Relaxed structures: Pm-3m HfIr3(111) on P63mc BeO(0001)B

1 cell of HfIr3(111) on 4 of BeO(0001)B, with [1-10] along [11-20]; the film is strained by −3.1% and −3.1% in the plane and +1.3% along its normal. The learned potential PET-MAD placed the film on the substrate, for up to three pairs of terminations. DFT then relaxed up to 6 Å on each side of the interface, with the rest of the substrate held and the rest of the film rigid, and the same atoms of each slab alone.

The interface (36 Be, 6 Hf, 18 Ir and 36 O atoms), relaxed in r2SCAN+rVV10:
96
Lattice="5.3774 0 0 2.6887 4.657 0 0 0 44.8" pbc="T T F"
Be 2.721 1.573 6.58
Be 5.344 1.572 6.58
Be 4.033 3.843 6.581
O 1.345 0.776 6.737
O 4.032 0.836 6.777
O 2.739 3.077 6.777
O 5.326 3.075 6.777
Be 4.034 0.738 8.377
Be 2.657 3.123 8.377
Be 5.41 3.122 8.376
Be 1.345 0.775 8.493
O 2.683 1.548 8.948
O 5.383 1.547 8.948
O 4.033 3.886 8.948
O 6.722 3.88 8.965
Be 2.689 1.552 10.594
Be 5.377 1.552 10.594
Be 4.033 3.881 10.594
Be 6.722 3.881 10.594
O 1.344 0.776 11.127
O 4.033 0.776 11.127
O 2.689 3.105 11.127
O 5.377 3.105 11.127
Be 1.344 0.776 12.777
Be 4.033 0.776 12.777
Be 2.689 3.105 12.777
Be 5.377 3.105 12.777
O 2.689 1.552 13.31
O 5.377 1.552 13.31
O 4.033 3.881 13.31
O 6.722 3.881 13.31
Be 2.689 1.552 14.96
Be 5.377 1.552 14.96
Be 4.033 3.881 14.96
Be 6.722 3.881 14.96
O 1.344 0.776 15.493
O 4.033 0.776 15.493
O 2.689 3.105 15.493
O 5.377 3.105 15.493
Be 1.344 0.776 17.143
Be 4.033 0.776 17.143
Be 2.689 3.105 17.143
Be 5.377 3.105 17.143
O 2.689 1.552 17.676
O 5.377 1.552 17.676
O 4.033 3.881 17.676
O 6.722 3.881 17.676
Be 2.689 1.552 19.326
Be 5.377 1.552 19.326
Be 4.033 3.881 19.326
Be 6.722 3.881 19.326
O 1.344 0.776 19.859
O 4.033 0.776 19.859
O 2.689 3.105 19.859
O 5.377 3.105 19.859
Be 1.344 0.763 21.508
Be 4.032 0.776 21.47
Be 2.7 3.111 21.508
Be 5.365 3.111 21.508
O 2.7 1.546 22.026
O 5.365 1.546 22.024
O 6.721 3.894 22.025
O 4.032 3.881 22.095
Be 2.727 1.529 23.639
Be 5.337 1.529 23.637
Be 6.721 3.926 23.639
Be 4.032 3.88 23.841
O 1.343 0.856 24.21
O 2.617 3.064 24.212
O 5.446 3.064 24.21
O 4.032 0.776 24.276
Be 6.718 2.327 25.171
Hf 4.04 0.78 26.516
Ir 1.348 0.741 26.961
Ir 2.712 3.118 26.968
Ir 5.348 3.126 26.961
Ir 2.719 1.542 29.139
Ir 5.366 1.546 29.14
Ir 6.728 3.913 29.139
Hf 4.038 3.884 29.292
Hf 1.356 2.336 31.443
Ir 2.706 0.01 31.494
Ir 5.379 0.011 31.494
Ir 4.043 2.326 31.494
Ir 1.361 0.786 33.791
Hf 4.05 0.786 33.791
Ir 2.707 3.116 33.791
Ir 5.395 3.115 33.791
Ir 2.706 1.563 36.078
Ir 5.396 1.565 36.077
Hf 4.049 3.893 36.084
Ir 6.739 3.889 36.078
Ir 0.023 0.002 38.336
Ir 2.7 0.003 38.337
Hf 1.361 2.336 38.325
Ir 4.051 2.343 38.336

The slab of P63mc BeO(0001)B alone (36 Be and 36 O atoms), relaxed in r2SCAN+rVV10:
72
Lattice="5.3774 0 0 2.6887 4.657 0 0 0 32" pbc="T T F"
Be 2.721 1.573 6.87
Be 5.344 1.572 6.871
Be 4.033 3.843 6.872
O 1.345 0.776 7.028
O 4.032 0.836 7.068
O 2.739 3.077 7.068
O 5.326 3.075 7.068
Be 4.034 0.738 8.667
Be 2.657 3.123 8.668
Be 5.41 3.122 8.667
Be 1.345 0.775 8.784
O 2.683 1.548 9.239
O 5.383 1.547 9.239
O 4.033 3.886 9.239
O 6.722 3.88 9.256
Be 2.689 1.552 10.885
Be 5.377 1.552 10.885
Be 4.033 3.881 10.885
Be 6.722 3.881 10.885
O 1.344 0.776 11.418
O 4.033 0.776 11.418
O 2.689 3.105 11.418
O 5.377 3.105 11.418
Be 1.344 0.776 13.068
Be 4.033 0.776 13.068
Be 2.689 3.105 13.068
Be 5.377 3.105 13.068
O 2.689 1.552 13.601
O 5.377 1.552 13.601
O 4.033 3.881 13.601
O 6.722 3.881 13.601
Be 2.689 1.552 15.251
Be 5.377 1.552 15.251
Be 4.033 3.881 15.251
Be 6.722 3.881 15.251
O 1.344 0.776 15.784
O 4.033 0.776 15.784
O 2.689 3.105 15.784
O 5.377 3.105 15.784
Be 1.344 0.776 17.434
Be 4.033 0.776 17.434
Be 2.689 3.105 17.434
Be 5.377 3.105 17.434
O 2.689 1.552 17.967
O 5.377 1.552 17.967
O 4.033 3.881 17.967
O 6.722 3.881 17.967
Be 2.689 1.552 19.617
Be 5.377 1.552 19.617
Be 4.033 3.881 19.617
Be 6.722 3.881 19.617
O 1.344 0.776 20.15
O 4.033 0.776 20.15
O 2.689 3.105 20.15
O 5.377 3.105 20.15
Be 1.344 0.767 21.798
Be 4.033 0.776 21.766
Be 2.697 3.11 21.798
Be 5.369 3.109 21.798
O 2.688 1.553 22.305
O 5.378 1.553 22.305
O 6.722 3.88 22.305
O 4.033 3.881 22.42
Be 2.783 1.498 23.917
Be 5.283 1.498 23.917
Be 6.722 3.99 23.917
Be 4.033 3.881 24.174
O 4.033 0.777 24.422
O 1.344 0.868 24.573
O 2.61 3.06 24.573
O 5.456 3.059 24.573
Be 6.721 2.329 25.124

The strained slab of Pm-3m HfIr3(111) alone (6 Hf and 18 Ir atoms), relaxed in r2SCAN+rVV10:
24
Lattice="5.3774 0 0 2.6887 4.657 0 0 0 25.6" pbc="T T F"
Hf 4.021 0.771 7
Ir 1.328 0.744 7.1
Ir 2.672 3.098 7.11
Ir 5.339 3.11 7.099
Ir 2.689 1.54 9.332
Ir 5.354 1.542 9.328
Ir 6.709 3.891 9.332
Hf 4.021 3.876 9.365
Ir 5.367 0 11.642
Ir 4.025 2.324 11.641
Hf 6.714 2.326 11.643
Ir 5.371 4.656 11.643
Ir 1.342 0.777 13.95
Ir 2.688 3.108 13.95
Ir 5.376 3.106 13.95
Hf 4.031 0.778 13.95
Ir 2.687 1.554 16.237
Ir 5.377 1.556 16.236
Hf 4.03 3.884 16.243
Ir 6.721 3.881 16.237
Ir 4.032 2.335 18.495
Hf 6.72 2.328 18.484
Ir 2.693 4.651 18.495
Ir 5.37 4.652 18.496

The interface (36 Be, 6 Hf, 18 Ir and 36 O atoms), relaxed in r2SCAN+rVV10:
96
Lattice="5.3774 0 0 2.6887 4.657 0 0 0 46.08" pbc="T T F"
O 2.693 4.628 6.795
Be 2.678 3.329 7.743
Be 1.168 0.667 7.769
Be 4.239 0.66 7.758
O 2.69 1.535 8.07
Be 5.376 3.11 8.384
O 5.388 1.595 8.529
O 4.056 3.853 8.53
O 6.68 3.858 8.526
Be 2.692 1.552 9.95
Be 5.375 1.518 10.138
Be 4.024 3.886 10.133
Be 6.747 3.886 10.139
O 1.372 0.784 10.611
O 4.007 0.78 10.613
O 2.701 3.077 10.611
O 5.384 3.094 10.644
Be 1.344 0.776 12.267
Be 4.033 0.776 12.267
Be 2.689 3.105 12.267
Be 5.377 3.105 12.267
O 2.689 1.552 12.8
O 5.377 1.552 12.8
O 4.033 3.881 12.8
O 6.722 3.881 12.8
Be 2.689 1.552 14.45
Be 5.377 1.552 14.45
Be 4.033 3.881 14.45
Be 6.722 3.881 14.45
O 1.344 0.776 14.983
O 4.033 0.776 14.983
O 2.689 3.105 14.983
O 5.377 3.105 14.983
Be 1.344 0.776 16.633
Be 4.033 0.776 16.633
Be 2.689 3.105 16.633
Be 5.377 3.105 16.633
O 2.689 1.552 17.166
O 5.377 1.552 17.166
O 4.033 3.881 17.166
O 6.722 3.881 17.166
Be 2.689 1.552 18.816
Be 5.377 1.552 18.816
Be 4.033 3.881 18.816
Be 6.722 3.881 18.816
O 1.344 0.776 19.349
O 4.033 0.776 19.349
O 2.689 3.105 19.349
O 5.377 3.105 19.349
Be 1.344 0.776 20.999
Be 4.033 0.776 20.999
Be 2.689 3.105 20.999
Be 5.377 3.105 20.999
O 2.689 1.552 21.532
O 5.377 1.552 21.532
O 4.033 3.881 21.532
O 6.722 3.881 21.532
Be 2.688 1.552 23.175
Be 5.379 1.552 23.174
Be 4.033 3.882 23.174
Be 6.721 3.88 23.172
O 1.345 0.776 23.668
O 4.033 0.758 23.725
O 2.673 3.113 23.726
O 5.391 3.113 23.728
Be 1.339 0.773 25.291
Be 4.043 0.783 25.383
Be 2.7 3.109 25.383
Be 5.353 3.09 25.391
O 5.39 1.543 25.781
O 2.686 1.55 25.794
O 4.031 3.896 25.781
Ir 6.73 3.885 27.521
Hf 2.668 1.54 27.934
Ir 5.377 1.588 27.926
Ir 4.064 3.861 27.926
Hf 8.031 4.636 30.135
Ir 4.015 2.317 30.167
Ir 6.692 2.316 30.19
Ir 5.352 4.636 30.19
Ir 1.333 0.768 32.461
Ir 4.028 0.77 32.467
Ir 2.682 3.102 32.467
Hf 5.372 3.1 32.496
Hf 2.691 1.552 34.78
Ir 5.379 1.551 34.78
Ir 4.035 3.88 34.779
Ir 6.725 3.882 34.779
Hf 0.001 0.001 37.072
Ir 1.346 2.329 37.067
Ir 4.036 2.33 37.066
Ir 5.38 4.655 37.067
Ir 1.341 0.769 39.325
Ir 4.041 0.768 39.325
Ir 2.691 3.109 39.324
Hf 5.379 3.102 39.314

The slab of P63mc BeO(0001)B alone (36 Be and 36 O atoms), relaxed in r2SCAN+rVV10:
72
Lattice="5.3774 0 0 2.6887 4.657 0 0 0 33.6" pbc="T T F"
O 2.693 4.628 7.285
Be 4.239 0.66 8.249
Be 2.678 3.329 8.234
Be 1.168 0.667 8.26
O 2.69 1.535 8.561
Be 5.376 3.11 8.875
O 5.388 1.595 9.02
O 4.056 3.853 9.021
O 6.68 3.858 9.017
Be 2.692 1.552 10.441
Be 5.375 1.518 10.629
Be 4.024 3.886 10.624
Be 6.747 3.886 10.63
O 1.372 0.784 11.102
O 4.007 0.78 11.104
O 2.701 3.077 11.102
O 5.384 3.094 11.135
Be 1.344 0.776 12.757
Be 4.033 0.776 12.757
Be 2.689 3.105 12.757
Be 5.377 3.105 12.757
O 2.689 1.552 13.29
O 5.377 1.552 13.29
O 4.033 3.881 13.29
O 6.722 3.881 13.29
Be 2.689 1.552 14.941
Be 5.377 1.552 14.941
Be 4.033 3.881 14.941
Be 6.722 3.881 14.941
O 1.344 0.776 15.473
O 4.033 0.776 15.473
O 2.689 3.105 15.473
O 5.377 3.105 15.473
Be 1.344 0.776 17.124
Be 4.033 0.776 17.124
Be 2.689 3.105 17.124
Be 5.377 3.105 17.124
O 2.689 1.552 17.657
O 5.377 1.552 17.657
O 4.033 3.881 17.657
O 6.722 3.881 17.657
Be 2.689 1.552 19.307
Be 5.377 1.552 19.307
Be 4.033 3.881 19.307
Be 6.722 3.881 19.307
O 1.344 0.776 19.84
O 4.033 0.776 19.84
O 2.689 3.105 19.84
O 5.377 3.105 19.84
Be 1.344 0.776 21.49
Be 4.033 0.776 21.49
Be 2.689 3.105 21.49
Be 5.377 3.105 21.49
O 2.689 1.552 22.023
O 5.377 1.552 22.023
O 4.033 3.881 22.023
O 6.722 3.881 22.023
Be 2.661 1.536 23.663
Be 5.405 1.536 23.663
Be 4.033 3.913 23.663
Be 6.722 3.881 23.664
O 1.344 0.776 24.166
O 4.033 0.76 24.219
O 2.675 3.112 24.218
O 5.391 3.112 24.219
Be 4.033 1.044 25.81
Be 2.921 2.97 25.81
Be 5.145 2.97 25.81
Be 1.344 0.776 25.929
O 2.69 1.553 26.314
O 5.376 1.553 26.314
O 4.033 3.878 26.314
